Relaxed structures: amorphous SiO2/HfO2 with an oxide layer of 75% Ga and 25% Mg

Each slab has the added oxide between SiO2 below and HfO2 above. Learned potentials melted, quenched and relaxed it. DFT then relaxed only its middle, for up to 12 steps.

A slab (Ga6Hf24Mg2O107Si24), relaxed in r2SCAN:
163
Lattice="10.5 0 0 0 10.5 0 0 0 28" pbc="T T F"
O 4.016 4.548 5.094
O 1.372 5.433 5.213
O 9.2 5.596 5.166
O 5.059 8.904 5.175
O 6.581 5.103 5.3
O 3.246 7.139 5.273
O 7.426 7.683 5.339
O 7.062 10.428 5.412
O 5.934 2.507 5.458
O 8.515 2.015 5.561
O 2.529 9.743 5.552
O 0.161 3.307 5.734
Si 2.9 5.617 5.681
Si 7.759 6.128 5.748
Si 5.436 4.038 5.765
Si 3.629 8.592 5.845
Si 6.535 8.962 5.841
O 0.315 0.647 5.864
Si 0.003 4.905 5.887
Si 7.073 1.446 5.991
Si 9.963 1.967 6.264
Si 1.467 10.311 6.637
O 2.956 5.472 7.306
O 5.168 4.098 7.38
O 7.894 6.068 7.359
O 0.84 8.974 7.355
O 10.377 5.223 7.486
O 3.792 8.636 7.481
O 6.391 8.9 7.48
O 7.075 1.338 7.61
O 2.117 0.875 7.71
O 5.305 6.587 7.84
O 9.82 1.981 7.884
Si 4.356 5.309 8.105
O 4.625 1.343 8.189
Si 5.158 8.145 8.222
Si 9.157 5.873 8.339
O 9.623 7.412 8.672
Si 10.381 8.821 8.713
O 9.358 10.086 8.776
Si 3.207 1.081 8.891
Si 6.151 1.304 8.971
Si 9.374 1.171 9.219
O 7.825 1.691 9.659
O 3.996 5.248 9.662
O 8.831 5.187 9.743
O 4.99 8.201 9.8
O 3.015 2.385 9.887
O 3.391 10.318 9.948
O 6.023 10.479 9.962
O 0.678 8.848 10.148
O 5.652 2.424 10.323
O 10.193 1.435 10.545
Si 4.767 9.638 10.516
O 6.403 5.415 10.597
Si 4.856 5.339 11.022
Si 4.122 2.573 11.072
Si 7.943 5.341 11.093
Ga 7.391 2.494 11.224
Si 1.047 8.712 11.705
O 4.361 3.999 11.796
O 2.482 8.004 11.817
O 8.113 3.97 11.9
O 4.599 6.526 12.046
O 8.308 6.603 12.029
O 4.734 9.202 12.088
O 3.857 1.518 12.236
Mg 9.98 0.946 12.36
O 7.86 1.242 12.421
O 1.112 10.197 12.444
O 0.059 7.747 12.568
Si 3.904 7.866 12.55
Ga 2.558 0.691 13.197
Si 9.172 7.242 13.253
O 8.504 8.538 13.937
Si 7.816 1.556 14.023
O 3.667 7.573 14.145
O 9.409 1.234 14.305
O 1.615 1.835 14.317
O 7.231 2.999 14.417
O 1.598 4.721 14.422
O 3.554 10.219 14.36
O 9.273 6.095 14.468
O 6.892 0.383 14.67
O 4.208 4.631 14.817
Ga 2.904 5.948 14.932
Ga 5.785 3.722 15.271
Ga 10.495 4.869 15.28
Ga 2.668 8.902 15.28
Mg 5.051 0.393 15.461
Hf 2.813 3.048 15.548
O 4.687 2.283 15.645
Hf 7.866 9.361 15.64
O 1.831 7.217 15.796
O 6.591 7.74 15.848
O 1.033 9.663 15.821
Hf 0.3 1.155 15.955
O 10.312 3.193 16.072
Hf 7.96 6.355 16.529
O 9.185 0.029 16.649
O 6.611 4.738 16.594
O 2.285 1.412 16.844
O 9.155 7.985 16.753
O 2.47 4.444 16.868
O 3.597 9.22 16.895
O 9.71 5.378 16.986
O 6.21 10.015 16.956
Hf 0.616 8.106 17.229
Hf 5.343 8.113 17.619
O 0.006 1.748 18.039
O 4.377 6.424 17.972
Hf 9.77 3.642 18.157
O 6.957 6.846 18.222
Hf 2.954 0.14 18.323
O 4.465 1.315 18.514
O 1.459 6.905 18.48
O 7.889 1.611 18.619
Hf 6.083 5.043 18.628
Hf 2.631 5.332 18.603
Hf 9.375 0.233 18.689
O 0.844 9.623 18.688
Hf 6.27 0.514 18.758
O 7.92 4.193 19.013
O 0.926 4.121 19.096
O 4.389 4.138 19.133
O 4.634 9.288 19.122
O 7.798 9.509 19.118
O 2.668 0.093 20.748
O 6.17 0.092 20.745
O 2.669 5.341 20.736
O 6.171 5.342 20.735
O 9.669 5.341 20.735
O 9.667 0.093 20.75
O 2.669 2.812 20.935
O 6.166 2.813 20.936
O 9.667 2.814 20.937
O 2.669 8.067 20.94
O 6.167 8.066 20.939
O 9.669 8.066 20.941
Hf 0.919 3.927 21.217
Hf 4.418 3.926 21.219
Hf 7.917 3.928 21.218
Hf 0.919 9.181 21.232
Hf 4.419 9.179 21.23
Hf 7.918 9.18 21.231
Hf 2.668 1.343 22.33
Hf 6.168 1.341 22.329
Hf 9.667 1.345 22.331
Hf 2.668 6.588 22.322
Hf 6.167 6.589 22.322
Hf 9.668 6.587 22.322
O 0.919 0.047 22.707
O 4.422 0.045 22.704
O 7.916 0.046 22.706
O 0.918 2.489 22.747
O 7.916 2.489 22.748
O 0.918 5.293 22.692
O 4.419 5.292 22.692
O 7.921 5.294 22.692
O 4.416 2.487 22.75
O 0.918 7.733 22.751
O 4.417 7.733 22.752
O 7.916 7.733 22.751

A slab (Ga6Hf24Mg2O107Si24), relaxed in r2SCAN:
163
Lattice="10.5 0 0 0 10.5 0 0 0 29" pbc="T T F"
O 4.233 2.712 5.522
O 6.726 3.791 5.452
O 1.91 1.123 5.912
O 9.252 4.657 5.949
Si 5.255 3.833 6.138
O 4.84 5.424 6.116
O 0.233 6.815 6.265
O 0.331 9.541 6.287
Si 3.357 1.663 6.439
Si 7.985 3.82 6.48
O 4.16 0.255 6.666
O 8.543 8.26 6.741
O 8.288 2.269 6.799
Si 10.364 5.351 6.904
Si 10.164 8.204 6.901
Si 1.011 0.326 7.013
O 1.026 4.237 7.047
O 6.202 9.382 7.14
O 4.175 7.852 7.272
Si 4.406 6.244 7.482
Si 4.647 9.438 7.519
O 10.489 1.35 7.719
O 2.946 2.609 7.72
O 5.408 3.419 7.734
Si 7.622 9.087 7.794
O 7.623 4.59 7.871
O 3.037 5.492 7.873
Si 8.918 1.454 8.037
Si 2.288 4.052 8.048
O 8.337 10.475 8.131
O 1.908 10.267 8.238
O 9.9 5.67 8.436
O 10.433 8.205 8.515
Si 6.268 4.406 8.724
O 5.475 5.844 8.691
O 4.267 9.809 9.06
O 7.386 8.302 9.179
O 8.599 2.178 9.435
Si 10.288 6.881 9.442
O 1.863 3.99 9.601
Si 2.762 10.15 9.595
O 6.497 3.712 10.13
O 1.161 6.463 10.191
O 2.413 0.926 10.532
O 2.557 8.838 10.548
Si 7.639 2.668 10.648
O 9.134 7.028 10.601
Si 7.913 8.112 10.69
Si 1.629 5.024 10.831
O 6.946 1.335 11.246
O 8.39 9.572 11.185
O 2.977 5.044 11.746
O 8.395 3.368 11.838
O 0.452 4.504 11.776
O 6.817 7.563 11.773
Si 7.606 0.158 12.112
Si 2.948 8.744 12.103
Si 2.235 1.1 12.163
Ga 9.298 4.8 12.278
O 2.855 2.522 12.548
O 0.703 0.901 12.693
O 4.37 8.134 12.667
O 3.023 10.26 12.71
O 1.891 7.729 12.767
O 6.346 9.918 12.803
Si 5.972 8.355 12.915
Si 3.29 4.04 13.011
O 8.664 0.644 13.22
O 4.894 4.066 13.298
O 10.223 8.989 13.425
Si 10.134 0.114 13.645
O 8.703 5.793 13.581
Si 0.941 8.108 14.035
O 2.395 4.518 14.305
O 6.055 8.018 14.515
Ga 5.66 3.554 14.828
O 0.606 6.74 14.819
Mg 3.928 8.45 14.953
O 1.933 8.989 14.963
O 2.129 1.66 15.1
Ga 9.672 5.599 15.069
O 10.329 0.271 15.248
O 7.32 3.396 15.444
Ga 1.693 3.312 15.557
O 10.35 3.821 15.559
Mg 2.082 5.9 15.926
Ga 7.114 8.725 15.868
O 4.366 3.223 15.952
O 4.018 10.106 15.96
Hf 1.923 0.165 16.232
O 3.651 6.982 16.17
O 8.861 8.268 16.208
O 7.412 10.457 16.274
O 8.719 5.598 16.652
Hf 8.666 3.514 16.805
O 2.326 4.178 17.136
Hf 9.305 10.404 17.059
O 0.668 5.98 17.418
O 0.546 1.239 17.451
O 5.963 8.507 17.464
O 0.651 8.969 17.503
Hf 4.794 10.49 17.696
O 5.647 1.851 17.789
Hf 9.604 7.186 17.789
O 8.53 1.666 17.868
Hf 4.294 3.444 17.913
O 5.295 5.241 17.909
O 3.089 1.129 17.955
Hf 4.391 7.091 17.979
O 7.818 3.898 18.622
O 3.563 9.043 18.559
O 8.775 9.232 18.662
Hf 1.531 5.062 19.034
O 8.003 6.732 18.973
Hf 1.505 1.813 19.149
O 2.807 6.663 19.078
Hf 7.014 2.016 19.198
Hf 1.666 8.612 19.206
Ga 6.745 5.293 19.284
Hf 7.056 8.563 19.291
O 2.872 3.453 19.391
O 6.063 10.454 19.524
O 0.307 3.457 19.582
O 5.655 3.471 19.737
O 5.647 7.03 19.729
O 0.307 7.063 19.654
O 0.865 10.453 19.761
O 1.635 1.726 21.324
O 6.885 1.729 21.323
O 1.633 5.217 21.325
O 6.884 5.219 21.325
O 1.631 8.717 21.321
O 6.881 8.722 21.319
O 4.358 1.719 21.523
O 9.606 1.72 21.517
O 4.355 5.217 21.524
O 9.605 5.219 21.521
O 4.353 8.715 21.517
O 9.604 8.721 21.511
Hf 0.222 3.47 21.807
Hf 5.472 3.469 21.811
Hf 0.218 6.969 21.804
Hf 5.467 6.967 21.807
Hf 0.219 10.47 21.803
Hf 5.467 10.467 21.805
Hf 2.883 1.716 22.911
Hf 8.133 1.718 22.907
Hf 2.881 5.214 22.912
Hf 8.133 5.219 22.91
Hf 2.88 8.713 22.908
Hf 8.132 8.719 22.903
O 1.588 3.469 23.285
O 4.031 3.465 23.337
O 6.839 3.472 23.286
O 9.281 3.468 23.331
O 1.585 6.966 23.28
O 4.026 6.966 23.335
O 6.837 6.974 23.278
O 9.277 6.972 23.329
O 1.585 10.471 23.277
O 4.025 10.461 23.33
O 6.836 10.473 23.276
O 9.277 10.467 23.328

A slab (Ga6Hf24Mg2O107Si24), relaxed in r2SCAN:
163
Lattice="10.5 0 0 0 10.5 0 0 0 29" pbc="T T F"
O 2.177 1.953 5.23
O 4.917 3.121 5.492
O 10.025 1.533 5.648
O 7.594 2.522 5.745
O 1.139 9.95 5.75
O 7.888 10.375 5.877
Si 1.027 1.058 6.008
Si 3.613 2.255 6.003
O 4.228 0.771 6.177
Si 8.544 1.323 6.293
Si 6.32 3.353 6.329
O 6.665 4.953 6.337
O 7.317 7.693 6.274
O 0.892 7.412 6.489
O 9.104 5.886 6.61
O 3.289 8.769 6.628
O 0.946 4.78 6.831
Si 1.653 8.799 6.797
Si 7.544 6.204 6.917
Si 7.343 9.203 6.877
Si 0.102 6.146 7.139
Si 4.272 9.977 7.147
O 3.107 3.1 7.303
O 5.803 9.532 7.269
O 1.308 1.248 7.614
O 6.145 2.661 7.808
Si 2.081 4.221 7.838
O 8.712 1.345 7.937
O 3.034 5.487 8.194
O 8.376 9.32 8.157
O 1.35 9.315 8.339
O 3.615 0.023 8.532
O 7.179 6.339 8.496
Si 2.012 0.276 8.725
O 10.498 6.438 8.718
Si 8.544 0.18 9.061
O 1.424 3.54 9.172
O 4.908 7.11 9.18
Si 6.117 2.066 9.395
Si 3.652 6.138 9.529
O 7.11 0.774 9.63
O 9.427 4.3 9.755
Si 6.4 6.959 9.779
O 9.852 0.123 10.008
O 4.706 1.535 10.046
Si 9.998 5.809 10.101
O 2.081 0.818 10.243
Si 0.333 3.653 10.348
O 4.217 4.815 10.285
O 6.437 3.312 10.39
O 2.694 7.102 10.399
O 6.66 8.357 10.636
O 6.534 5.838 10.934
O 9.156 6.912 10.893
Si 3.56 0.854 10.983
Si 5.603 4.517 11.092
O 0.681 5.121 11.111
O 0.135 2.368 11.262
Si 10.012 0.876 11.468
O 3.785 9.847 11.65
Ga 3.299 8.057 11.798
O 8.515 0.86 11.966
O 3.567 1.741 12.341
Si 6.477 8.482 12.268
Si 9.137 7.048 12.52
O 0.406 0.062 12.571
O 5.16 4.414 12.621
O 5.073 7.693 12.698
O 10.409 8.02 12.92
O 6.424 9.99 12.926
O 7.748 7.737 12.953
O 9.506 5.674 13.223
O 2.598 7.02 13.219
Ga 3.813 3.399 13.293
Mg 4.755 0.635 13.528
Ga 7.944 0.437 13.598
O 2.178 4.055 13.627
Si 0.155 9.429 13.707
Hf 0.94 5.534 13.815
Ga 4.183 6.844 14.174
O 8.375 1.944 14.427
O 4.858 2.47 14.467
O 9.197 9.664 14.524
O 1.375 9.439 14.727
O 5.377 0.179 15.304
O 10.4 4.3 15.378
O 4.081 5.522 15.354
O 0.946 6.723 15.441
O 4.079 8.372 15.376
O 6.812 8.463 15.681
Si 5.412 9.217 15.942
Hf 8.981 2.849 16.002
Ga 2.117 8.36 15.975
O 7.077 3.762 16.117
Ga 8.569 8.714 16.059
Hf 5.545 2.232 16.276
O 7.334 1.302 16.738
O 0.081 1.66 16.681
O 3.608 1.599 16.785
Mg 1.867 2.525 16.823
Hf 0.18 5.534 17.018
O 9.208 7.224 17.03
O 1.93 4.432 17.321
Hf 3.749 5.384 17.287
O 2.447 7.132 17.348
O 5.639 6.461 17.511
O 9.027 4.442 17.608
O 5.224 9.444 17.559
O 1.957 9.673 17.559
O 8.978 9.726 17.593
O 5.094 3.879 17.664
Hf 6.959 4.806 17.835
Hf 0.179 0.446 18.327
Hf 3.627 0.383 18.38
Hf 7.324 0.396 18.479
O 5.49 1.389 18.639
O 1.901 1.61 18.692
O 8.97 1.581 18.766
Hf 5.457 7.778 19.021
Hf 9.035 7.837 19.009
O 0.242 6.322 19.111
Hf 1.99 7.944 19.12
O 7.208 8.894 19.247
O 3.746 6.227 19.275
O 7.412 6.285 19.276
O 0.208 8.98 19.351
O 3.726 8.918 19.453
O 7.153 3.689 19.801
O 0.233 3.599 20.155
O 3.715 3.568 20.16
O 0.203 1.069 20.41
O 3.716 1.068 20.381
O 7.219 1.17 20.45
Hf 5.434 2.552 20.516
Hf 1.965 2.595 20.595
Hf 9.015 2.581 20.573
O 1.973 7.036 20.982
O 5.475 7.035 20.976
O 8.987 7.032 20.981
Hf 0.245 5.498 21.18
Hf 3.744 5.502 21.179
Hf 7.249 5.499 21.178
O 5.483 9.608 21.647
O 1.994 4.513 21.677
O 5.495 4.516 21.676
O 8.993 4.509 21.686
O 1.978 9.606 21.658
O 8.978 9.602 21.661
Hf 0.223 0.205 22.206
Hf 3.725 0.207 22.196
Hf 7.226 0.207 22.207
O 1.983 1.543 22.361
O 5.482 1.543 22.363
O 8.984 1.539 22.379
Hf 1.98 7.938 22.787
Hf 5.481 7.943 22.782
Hf 8.984 7.935 22.789
O 0.235 6.684 22.925
O 3.734 6.688 22.919
O 7.234 6.69 22.916
O 0.23 9.125 23.507
O 3.736 9.129 23.499
O 7.224 9.128 23.507

A slab (Ga6Hf24Mg2O107Si24), relaxed in r2SCAN:
163
Lattice="10.5 0 0 0 10.5 0 0 0 28" pbc="T T F"
O 7.251 0.693 5.084
O 0.292 7.362 5.115
O 4.544 0.043 5.168
O 1.915 9.595 5.239
O 9.718 9.804 5.2
O 3.735 7.748 5.309
O 0.119 4.393 5.532
O 5.562 2.706 5.558
Si 5.759 1.071 5.721
Si 0.486 8.895 5.684
Si 3.477 9.357 5.69
Si 8.717 0.44 5.816
O 9.642 1.796 5.814
O 4.323 5.068 5.814
Si 0.344 5.976 6.011
Si 3.5 6.407 6.271
Si 5.507 4.121 6.43
Si 10.071 3.192 6.527
O 1.92 6.02 6.489
O 6.832 5.11 6.561
O 9.479 6.137 6.941
O 5.866 0.78 7.317
O 8.721 3.647 7.291
O 0.529 8.757 7.318
O 3.595 9.379 7.318
O 8.28 10.356 7.287
Si 8.234 5.179 7.428
O 0.654 3.058 7.743
O 4.152 6.838 7.698
O 6.113 8.684 7.704
O 5.189 3.599 7.938
Si 6.819 10.139 7.971
Si 4.563 8.34 8.122
O 0.574 0.648 8.314
Si 0.458 9.596 8.691
O 7.759 5.838 8.828
Si 0.579 2.077 9.03
Si 5.665 3.362 9.509
O 4.263 8.617 9.63
O 1.602 8.874 9.609
O 9.599 9.557 9.606
O 6.814 10.412 9.561
O 7.283 3.241 9.831
O 9.687 2.143 9.868
O 5.13 1.904 10.027
O 1.813 2.315 10.026
Si 8.459 5.934 10.283
O 5.196 4.68 10.421
O 9.438 4.656 10.371
O 9.214 7.282 10.549
Si 8.732 3.207 10.58
Si 5.947 0.658 10.712
Si 9.382 8.82 11.039
O 1.364 6.609 11.129
Si 1.582 8.234 11.096
Si 4.444 8.607 11.204
Si 5.781 5.728 11.526
O 7.372 5.718 11.459
O 5.283 7.253 11.461
O 5.107 10.032 11.541
Si 1.94 2.633 11.624
O 6.92 1.247 11.828
O 0.312 8.884 11.839
O 3.461 3.11 11.89
O 1.044 4.036 11.934
O 2.974 8.526 11.88
O 8.238 9.242 12.052
O 8.708 2.958 12.228
Si 1.104 5.588 12.358
O 1.219 1.649 12.622
Si 7.699 1.933 13.039
Ga 3.712 4.365 13.116
O 5.367 5.273 13.073
O 2.454 5.733 13.311
O 10.282 5.756 13.257
Mg 0.187 2.897 13.675
O 8.557 0.81 13.849
O 6.642 2.613 14.042
O 4.111 0.704 14.144
O 7.563 7.227 14.056
Hf 8.07 9.285 14.078
O 4.612 7.762 14.3
Ga 9.32 6.71 14.422
O 10 8.419 14.465
Ga 5.934 6.532 14.594
O 3.764 3.539 14.708
Mg 2.831 7.058 14.693
O 6.338 9.694 15.039
Hf 5.057 2.072 15.084
O 9.363 2.819 15.172
O 1.146 3.773 15.236
O 2.292 8.863 15.242
Hf 4.21 9.546 15.223
Ga 9.142 1.098 15.815
Ga 0.537 9.206 15.843
O 8.659 9.779 16.037
O 9.129 5.984 16.085
O 3.535 6 16.227
O 6.177 5.94 16.329
O 0.469 0.549 16.356
Hf 2.69 4.112 16.421
Hf 10.015 4.162 16.521
O 4.855 0.67 16.615
O 4.744 3.256 16.935
O 7.691 1.365 17.012
O 4.813 8.62 17.046
Hf 6.775 9.868 17.115
O 1.145 5.234 17.222
O 0.602 8.256 17.384
O 8.023 4.095 17.537
Ga 6.181 4.073 17.69
Hf 4.616 6.81 17.715
O 2.482 2.608 17.75
Hf 7.971 6.31 17.8
O 7.378 8.115 17.805
O 10.173 2.846 18.022
Hf 0.995 1.224 18.239
Hf 4.491 1.558 18.435
Hf 1 6.772 18.482
Hf 8.263 2.224 18.734
O 6.119 5.654 18.742
O 6.047 0.17 18.834
O 9.676 5.931 18.826
O 2.945 6.343 18.796
O 2.775 0.391 18.851
O 9.647 0.618 18.918
O 6.225 2.667 18.912
O 0.991 3.952 20.487
O 4.491 3.95 20.485
O 7.988 3.953 20.488
O 0.993 9.203 20.484
O 4.489 9.199 20.486
O 7.988 9.202 20.483
O 0.991 1.229 20.68
O 4.49 1.226 20.68
O 7.989 1.228 20.679
O 0.989 6.478 20.678
O 4.49 6.475 20.68
O 7.989 6.477 20.679
Hf 2.739 0.112 20.971
Hf 6.239 0.112 20.97
Hf 9.74 0.115 20.967
Hf 2.739 5.361 20.968
Hf 6.239 5.361 20.971
Hf 9.739 5.363 20.971
Hf 0.991 2.698 22.071
Hf 4.491 2.697 22.069
Hf 7.99 2.697 22.071
Hf 0.991 7.948 22.067
Hf 4.49 7.945 22.069
Hf 7.99 7.948 22.067
O 2.741 3.989 22.442
O 6.237 3.988 22.443
O 9.74 3.991 22.444
O 2.739 9.238 22.443
O 6.24 9.239 22.442
O 9.739 9.241 22.437
O 2.74 1.548 22.498
O 6.241 1.548 22.497
O 9.74 1.55 22.495
O 2.739 6.797 22.494
O 6.24 6.798 22.496
O 9.74 6.801 22.495

A slab (Ga6Hf24Mg2O107Si24), relaxed in r2SCAN:
163
Lattice="10.5 0 0 0 10.5 0 0 0 28" pbc="T T F"
O 6.674 5.241 5.019
O 9.338 4.465 5.16
O 8.583 6.984 5.249
O 5.724 2.921 5.264
O 5.652 0.36 5.393
O 0.932 2.723 5.536
O 3.814 4.537 5.474
O 0.122 8.522 5.491
O 7.84 9.416 5.487
Si 8.158 5.497 5.649
O 5.369 8.294 5.639
O 1.144 0.239 5.734
Si 5.435 4.437 5.718
O 3.397 1.702 5.827
O 3.029 6.829 5.856
Si 9.041 8.372 5.905
Si 5.002 1.686 6.009
Si 0.051 3.935 6.114
Si 6.322 9.556 6.053
Si 1.845 1.586 6.236
O 1.177 5.092 6.336
Si 1.333 9.261 6.338
Si 2.759 5.348 6.437
O 2.973 9.179 6.381
Si 4.019 7.942 6.471
O 5.596 4.886 7.28
O 8.157 5.403 7.277
O 9.838 3.473 7.509
O 8.956 8.503 7.527
O 5.412 1.902 7.555
O 6.14 9.698 7.671
O 1.737 1.59 7.856
O 4.577 7.365 7.908
O 0.969 8.95 7.894
O 3.217 5.222 8.02
Si 8.679 4.283 8.327
Si 4.744 5.787 8.333
Si 9.995 9.21 8.54
O 9.903 0.354 8.589
O 7.448 3.324 8.785
Si 6.182 2.324 8.934
Si 0.825 1.076 9.079
Si 5.948 9.97 9.258
O 9.285 5.279 9.482
O 6.634 0.911 9.58
O 4.348 10.048 9.587
O 9.87 8.15 9.805
O 1.649 10.397 9.838
O 5.01 5.617 9.89
O 5.194 3.052 9.974
O 0.794 2.325 10.129
O 6.664 8.883 10.203
Si 9.486 6.633 10.418
Si 3.114 10.479 10.524
O 2.871 4.064 10.67
Si 4.506 4.29 10.731
O 3.222 1.532 10.969
Si 2.1 2.694 11.044
O 8.041 6.858 11.141
O 0.147 6.199 11.447
Si 7.093 8.1 11.568
O 3.011 9.588 11.849
O 4.882 4.609 12.246
O 5.802 7.649 12.417
O 8.031 9.09 12.504
O 1.583 2.72 12.575
O 2.884 6.96 12.842
Ga 1.155 6.274 12.896
Ga 4.663 6.276 12.886
Hf 2.348 8.941 13.513
O 0.707 7.787 13.926
O 7.576 0.783 13.965
Si 8.016 9.745 13.976
Si 1.411 3.159 14.086
O 1.067 4.789 14.076
O 1.672 0.199 14.442
O 5.08 1.492 14.351
O 4.876 6.37 14.689
O 3.841 9.419 14.747
O 0.027 2.65 14.825
O 9.514 9.73 14.754
Ga 3.473 0.938 14.926
Si 6.549 1.558 14.982
O 7.018 8.968 14.962
O 2.624 2.697 15.078
O 7.322 2.927 15.288
Ga 0.025 0.82 15.439
Hf 5.262 8.065 15.384
O 9.357 6.249 15.485
Ga 10.115 7.967 15.477
Ga 10.321 4.688 15.594
O 6.524 0.947 16.586
O 1.058 8.327 16.694
O 1.274 4.525 16.819
O 3.715 0.899 16.881
O 9.175 1.052 16.884
O 6.369 7.514 16.939
O 1.215 0.883 16.956
O 3.819 8.023 17.034
O 9.213 4.304 17.085
O 8.979 8.124 17.11
O 3.82 4.431 17.2
O 6.712 4.565 17.199
Hf 7.752 2.754 17.252
Hf 2.579 2.851 17.306
Mg 7.852 9.824 17.334
Hf 7.851 6.205 17.391
Hf 2.47 9.678 17.418
Mg 2.679 6.116 17.458
Hf 5.174 0.886 18.491
O 6.261 9.689 18.544
Hf 10.361 0.999 18.621
Hf 5.243 4.512 18.61
Hf 0.057 4.554 18.641
O 1.063 6.343 18.632
Hf 5.215 7.879 18.646
Hf 10.41 8.057 18.601
O 6.291 2.578 18.663
O 1.107 2.785 18.718
O 1.131 9.704 18.888
O 3.776 2.577 18.984
O 9.051 2.653 19.038
O 6.437 6.249 18.999
O 9.086 6.208 19.009
O 3.762 9.755 19.015
O 9.094 9.832 19.048
O 3.885 6.236 19.065
O 4.97 0.961 20.704
O 10.221 0.97 20.708
O 4.964 4.464 20.699
O 10.215 4.478 20.705
O 4.971 7.96 20.706
O 10.223 7.984 20.715
O 2.44 0.968 20.9
O 7.69 0.968 20.904
O 2.435 4.467 20.891
O 7.687 4.474 20.898
O 2.441 7.97 20.903
O 7.693 7.972 20.91
Hf 3.551 2.718 21.18
Hf 8.8 2.723 21.185
Hf 3.555 6.217 21.182
Hf 8.805 6.222 21.195
Hf 3.556 9.718 21.187
Hf 8.809 9.723 21.199
Hf 0.967 0.971 22.293
Hf 6.216 0.966 22.291
Hf 0.967 4.471 22.288
Hf 6.213 4.467 22.287
Hf 0.973 7.972 22.298
Hf 6.218 7.965 22.295
O 2.11 2.722 22.71
O 4.915 2.717 22.657
O 7.358 2.719 22.71
O 10.166 2.73 22.659
O 2.117 6.217 22.709
O 4.92 6.21 22.66
O 7.362 6.215 22.719
O 10.174 6.226 22.668
O 2.116 9.723 22.715
O 4.921 9.714 22.665
O 7.362 9.719 22.721
O 10.172 9.73 22.679

A slab (Ga6Hf24Mg2O107Si24), relaxed in r2SCAN:
163
Lattice="10.5 0 0 0 10.5 0 0 0 28" pbc="T T F"
O 9.456 5.36 5.148
O 4.896 7.964 5.144
O 6.75 5.894 5.17
O 4.37 0.25 5.445
O 0.571 7.324 5.445
O 1.628 4.806 5.531
O 2.514 9.02 5.546
O 4.18 5.397 5.602
Si 5.356 6.507 5.763
O 6.089 2.103 5.911
O 3.513 2.834 5.889
Si 0.357 5.767 5.884
Si 4.083 9.208 5.869
O 0.042 10.028 5.899
Si 8.049 5.33 5.975
Si 1.043 8.726 6.105
Si 3.06 4.377 6.203
Si 4.574 1.642 6.263
O 7.927 3.803 6.483
O 8.487 1.21 6.68
Si 7.349 2.369 6.892
Si 9.803 0.37 7.103
O 8.207 6.273 7.295
O 5.62 6.753 7.346
O 4.476 9.098 7.449
O 0.142 5.611 7.505
O 1.114 8.47 7.697
O 0.369 1.413 7.807
O 2.906 4.525 7.827
O 4.504 1.344 7.867
O 9.441 9.755 8.231
Si 4.758 7.742 8.283
O 6.78 2.412 8.428
Si 9.351 6.058 8.409
O 3.315 7.041 8.45
Si 0.017 8.71 8.855
Si 2.879 5.609 9.03
Si 5.456 1.763 9.1
O 9.578 7.45 9.175
Si 0.402 1.828 9.398
O 0.839 3.34 9.638
O 9.34 4.984 9.614
O 5.505 7.861 9.713
O 1.452 5.763 9.78
O 5.957 0.511 9.977
O 9.418 1.623 10.064
O 4.658 2.724 10.094
O 4.027 5.199 10.079
O 0.912 8.954 10.144
Si 0.316 4.715 10.291
O 1.468 1.027 10.353
Si 4.326 3.966 11.056
Si 5.679 7.759 11.335
Si 6.229 0.232 11.54
Si 9.006 1.417 11.622
Si 1.116 8.428 11.641
O 7.878 0.225 11.794
O 7.063 7.031 11.815
Si 1.357 0.611 11.913
O 2.967 3.717 11.931
O 0.19 4.796 11.898
O 5.748 9.267 11.886
O 5.503 4.278 12.1
O 1.815 7.059 12.119
O 4.478 7.086 12.123
O 10.249 0.485 12.252
O 10.133 8.138 12.255
O 1.968 9.661 12.265
O 8.752 2.648 12.544
O 5.56 1.256 12.553
Ga 0.038 6.398 12.921
O 1.953 1.609 12.983
Mg 9.121 9.53 13.145
Si 2.53 3.061 13.34
O 8.825 5.819 13.417
Si 7.53 6.793 13.374
Ga 3.22 7.201 13.366
Mg 9.848 3.856 13.557
Hf 5.298 4.561 14.005
O 7.753 8.324 13.974
O 1.422 3.857 14.211
O 3.532 5.564 14.246
O 3.839 2.832 14.281
O 6.406 6.119 14.3
Hf 5.212 1.195 14.515
O 0.67 6.408 14.642
O 6.424 3.135 14.762
O 2.577 8.06 14.82
O 4.598 9.94 14.902
O 9.923 9.444 15.002
O 7.096 0.67 15.299
Ga 7.939 2.356 15.335
O 9.65 2.864 15.286
Hf 2.093 5.247 15.626
Ga 8.267 8.88 15.666
Hf 0.759 8.208 15.97
Ga 3.852 8.83 16.146
O 4.829 1.677 16.581
O 8.978 7.388 16.584
O 1.521 1.376 16.81
O 3.784 4.411 16.841
O 4.354 7.176 16.805
O 2.176 9.395 16.783
O 1.275 6.502 17.028
O 8.084 2.262 17.247
O 1.388 3.876 17.199
Hf 3.128 2.442 17.311
Hf 10.306 2.429 17.274
O 7.737 9.575 17.321
Hf 6.41 0.646 17.426
O 5.042 9.745 17.677
O 10.467 9.023 18
Hf 4.703 5.822 18.137
O 6.387 4.615 18.269
Hf 8.783 8.11 18.374
O 9.709 3.963 18.515
Hf 1.523 10.303 18.521
Hf 0.923 5.359 18.624
O 10.266 1.228 18.88
Hf 7.734 3.456 18.91
O 2.894 1.491 19.006
O 6.032 7.306 19.025
O 6.512 1.7 19.107
O 2.877 5.984 19.08
O 9.886 6.579 19.11
Ga 4.638 8.789 19.173
O 2.849 9.016 19.292
O 1.139 5.169 20.697
O 4.646 5.17 20.699
O 8.14 5.166 20.7
O 1.139 10.419 20.696
O 4.649 10.419 20.698
O 8.14 10.417 20.701
O 1.138 2.442 20.889
O 4.641 2.444 20.891
O 8.138 2.442 20.897
O 1.141 7.693 20.888
O 4.643 7.694 20.892
O 8.141 7.692 20.894
Hf 2.891 1.33 21.18
Hf 6.39 1.326 21.186
Hf 9.888 1.327 21.183
Hf 2.891 6.58 21.18
Hf 6.392 6.577 21.184
Hf 9.89 6.578 21.182
Hf 1.14 3.913 22.278
Hf 4.641 3.913 22.281
Hf 8.139 3.913 22.284
Hf 1.142 9.163 22.279
Hf 4.644 9.163 22.281
Hf 8.143 9.162 22.283
O 2.892 10.456 22.649
O 2.889 2.766 22.704
O 6.387 2.763 22.711
O 9.891 2.765 22.708
O 2.889 5.206 22.65
O 6.39 5.204 22.657
O 9.889 5.205 22.655
O 2.892 8.016 22.706
O 6.392 8.012 22.71
O 9.894 8.015 22.706
O 6.391 10.453 22.659
O 9.891 10.455 22.656
